Relaxed structures from a DFT study of the gas-phase ligand exchange CuI + Si2H6 → CuH + SiH3SiH2I

They can include metastable forms and fragments. Learned potentials proposed many of the starting structures.

A free molecule (5 H, 1 I and 2 Si atoms, singlet), relaxed in ωB97X-D3(BJ):
8
pbc="F F F"
Si 0.471 0.754 -0.823
H 1.641 1.384 -0.158
H -0.421 1.816 -1.363
H 0.937 -0.112 -1.936
Si -0.653 -0.559 0.729
H -1.109 0.215 1.909
H -1.811 -1.276 0.141
I 0.945 -2.223 1.499

The reactants' complex (1 Cu, 6 H, 1 I and 2 Si atoms, singlet), relaxed in ωB97X-D3(BJ):
10
pbc="F F F"
Cu -0.184 -0.893 -1.539
I -1.567 -2.833 -1.606
Si -0.448 -0.109 1.254
H -0.209 0.725 2.466
H 0.06 -1.478 1.486
H -1.886 -0.083 0.91
Si 0.82 0.98 -0.394
H 0.812 0.365 -1.839
H 2.267 0.972 -0.082
H 0.336 2.353 -0.657
